Relaxed point defects in LiBeSb (F-43m)

Each is one defect in a periodic cell, named by the atoms that it adds and removes. Nearby atoms may have rearranged, and its site needn't be the most stable one. Unless it was free, the lattice is the bulk crystal's, which may come from another functional.

One interstitial H atom (Be16HLi16Sb16, charge +1), relaxed in HSE06:
49
Lattice="-5.8817 5.8817 -5.8817 5.8817 5.8817 -5.8817 -5.8817 -5.8817 -5.8817" pbc="T T T"
Li -3.064 5.833 -14.824
Li -5.937 2.952 -14.613
Be -1.644 7.237 -13.404
Be -4.439 4.437 -13.251
Be -7.374 1.495 -13.248
H -1.065 8.498 -12.792
Sb -8.827 0.042 -11.784
Li -5.888 0.032 -11.791
Sb -5.898 2.968 -11.774
Li -2.963 2.964 -11.779
Sb -2.97 5.902 -11.783
Be -1.493 -1.398 -10.27
Be -4.43 1.495 -10.318
Be -1.494 4.435 -10.319
Sb -8.851 -2.906 -8.853
Li -5.898 2.961 -8.871
Sb 2.873 2.958 -8.889
Li -2.939 5.93 -8.852
Sb -2.96 -2.912 -8.845
Sb -5.903 0.021 -8.849
Li -2.973 0.046 -8.825
Sb -0.021 0.041 -8.828
Sb -2.96 2.969 -8.839
Li -0.044 2.972 -8.84
Sb -0.025 5.906 -8.839
Be -4.431 -1.445 -7.381
Be -1.478 1.492 -7.379
Be 1.447 4.428 -7.379
Be -4.38 4.482 -7.382
Li -5.918 -5.771 -5.918
Sb -5.914 -2.905 -5.916
Li -2.963 -2.909 -5.926
Li -5.901 -0.012 -5.902
Sb -2.955 0.023 -5.907
Li -0.023 0.03 -5.887
Li -2.84 2.95 -5.931
Sb -0.009 2.965 -5.899
Li 2.888 2.96 -5.894
Sb 2.926 5.905 -5.906
Sb -5.69 3.159 -5.696
Be -4.455 -4.381 -4.462
Be -1.493 -1.455 -4.439
Be -4.409 1.444 -4.415
Be 1.449 1.495 -4.432
Be -1.479 4.439 -4.445
Sb -0.021 0.022 -2.954
Li -0.017 2.964 -2.963
Li -2.941 0.004 -2.943
Be -1.502 1.496 -1.507

One interstitial H atom (Be16HLi16Sb16, atomic moments summing to 0.5 μB), relaxed in HSE06:
49
Lattice="-5.8817 5.8817 -5.8817 5.8817 5.8817 -5.8817 -5.8817 -5.8817 -5.8817" pbc="T T T"
Li -3.149 5.743 -14.905
Sb -2.935 2.957 -14.697
Li -5.915 2.972 -14.618
Be -7.366 1.52 -13.255
Be -4.465 4.421 -13.236
Li -0.118 6.186 -11.878
Li -2.664 8.771 -11.879
Sb -2.957 0.03 -11.779
Sb -8.817 0.068 -11.808
Li -0.032 0.145 -11.792
Sb -5.915 2.97 -11.761
Li -2.97 2.955 -11.762
Sb -3.022 5.866 -11.809
Sb 0.288 9.179 -11.465
Be -1.489 -1.37 -10.256
Be -4.466 1.513 -10.305
Be -1.488 4.464 -10.348
Sb -2.956 -2.897 -8.851
Sb -5.935 -0.027 -8.911
Sb 2.858 2.957 -8.9
Li -2.941 5.943 -8.86
Sb -0.018 5.925 -8.853
Li -2.992 0.061 -8.822
Sb -0.048 0.074 -8.809
Sb -2.978 2.982 -8.837
Li -0.052 2.997 -8.838
Li 2.941 5.905 -8.821
Li -6.005 2.887 -8.571
Be -7.637 1.231 -7.658
Be -7.366 -4.369 -7.367
Be -4.466 -1.419 -7.375
Be -1.487 1.518 -7.369
Be 1.464 4.42 -7.373
Be -4.378 4.504 -7.377
H -6.807 2.035 -6.858
Sb -5.916 -2.878 -5.915
Li -2.97 -2.879 -5.929
Sb -2.978 0.045 -5.901
Li -0.049 0.046 -5.885
Li -2.858 2.966 -5.917
Sb 0 2.968 -5.916
Li -0.004 5.906 -5.929
Be -4.465 -4.348 -4.468
Be 1.465 1.515 -4.467
Be -1.468 4.413 -4.475
Be -1.489 -1.46 -4.424
Be -4.378 1.509 -4.382
Sb -0.018 0.029 -2.959
Li -0.005 2.952 -2.979
